Relaxed structures: Ag9In4 with Cu on 7 of 36 Ag sites and Al on 3 of 16 In sites

The cell and atoms relaxed within their starting symmetry. The learned potential PET-MAD chose the sites of any additives.

The crystal (Ag29Al3Cu7In13), relaxed in r2SCAN:
{"group": "Cm", "cell": {"a": 13.696, "b": 13.746, "c": 9.674, "beta": 90.19}, "sites": [["Ag", "2a", 0.0032, 0.5, 0.1453], ["Ag", "2a", 0.0038, 0.5, 0.8488], ["Ag", "2a", 0.1113, 0, 0.8928], ["Ag", "2a", 0.1725, 0, 0.1755], ["Ag", "2a", 0.1789, 0, 0.47], ["Ag", "2a", 0.2925, 0.5, 0.4404], ["Ag", "2a", 0.3298, 0, 0.6713], ["Ag", "2a", 0.4949, 0.5, 0.3496], ["Ag", "2a", 0.4969, 0.5, 0.6395], ["Ag", "4b", 0.1268, 0.3319, 0.8056], ["Ag", "4b", 0.1715, 0.3257, 0.5022], ["Ag", "4b", 0.1786, 0.3826, 0.2066], ["Ag", "4b", 0.1801, 0.1817, 0.9967], ["Ag", "4b", 0.3231, 0.327, 0.0029], ["Ag", "4b", 0.3266, 0.1467, 0.1912], ["Ag", "4b", 0.3268, 0.1848, 0.5], ["Ag", "4b", 0.3712, 0.1756, 0.8101], ["Ag", "4b", 0.4985, 0.3033, 0.5412], ["Ag", "4b", 0.4986, 0.3338, 0.8339], ["Al", "2a", 0.0965, 0.5, 0.4006], ["Al", "4b", 0.4983, 0.1065, 0.6058], ["Cu", "2a", 0.1556, 0.5, 0.6555], ["Cu", "2a", 0.3441, 0.5, 0.1552], ["Cu", "2a", 0.4052, 0.5, 0.9068], ["Cu", "4b", 0.0012, 0.3399, 0.3409], ["Cu", "4b", 0.0016, 0.0931, 0.0953], ["In", "2a", 0.2017, 0.5, 0.9541], ["In", "2a", 0.3175, 0, 0.9713], ["In", "2a", 0.3784, 0, 0.3816], ["In", "4b", 0.0058, 0.3013, 0.0548], ["In", "4b", 0.1266, 0.1797, 0.2998], ["In", "4b", 0.1759, 0.1441, 0.6891], ["In", "4b", 0.3219, 0.3772, 0.6949], ["In", "4b", 0.3756, 0.3314, 0.2999]]}
